Crystal record: Sc10BC (C2/m)

This crystal was built from Sc5C (R-3m; itself a constructed crystal) by replacing 50% of the C by B in an ordered pattern.

Method
Structure relaxed by PBEsol in the program VASP. Also run on that structure: r2SCAN (VASP). Relaxed separately: the machine-learned potential PET-MAD-S 1.6.

Computing times, on virtual CPUs of a shared Intel Xeon server
Method | k-points | One run
PBEsol (VASP) | 9×6×9 | 3.6 min on 16 CPUs
r2SCAN (VASP) | 9×6×9 | 5.6 min on 16 CPUs
PET-MAD-S 1.6 | n/a | under 1 s on 1 CPU
One run is the wall time to compute the 12-atom cell from scratch, at fixed geometry with those k-points, plus any analysis of its bands, orbitals and charges, which differs between methods.

The formation energy's elemental references include diamond-cubic C. The density of states is a broadened average over interpolated bands, and can be 20% or more from the value at the Fermi level itself.

Structure
The crystal is monoclinic (C2/m). Its primitive cell in extended XYZ format, in Å:
12
Lattice="-1.6189 -2.804 0 -5.0479 2.9144 -0.0264 -0.0225 -1.8563 -13.4229" pbc="T T T"
B -5.011 -0.845 -6.731
C -1.678 -0.901 -6.718
Sc -5.068 1.056 -13.428
Sc -3.336 0.057 -0.034
Sc -1.678 -2.77 -7.955
Sc -3.262 0.014 -8.058
Sc -5.142 1.1 -5.404
Sc -3.297 -1.835 -5.482
Sc -5.021 -0.84 -2.632
Sc -1.672 -0.904 -2.56
Sc -1.684 -0.897 -10.876
Sc -5.001 -0.851 -10.831

Properties
Method | Formation energy (eV/atom) | Volume per atom (Å³) | Bulk modulus (GPa) | Density of states within 0.4 eV of E_F (states/eV per atom)
PBEsol | −0.084 | 21.12 | n/a | 1.43
PET-MAD-S 1.6 | −0.123 | 22.05 | 56 | n/a
r2SCAN | n/a | n/a | n/a | 1.28

It has no band gap in PBEsol, and the states at the Fermi level are mainly Sc d.

Stability
At 0 K, PET-MAD-S 1.6 finds no imaginary vibration in a supercell of 24 atoms.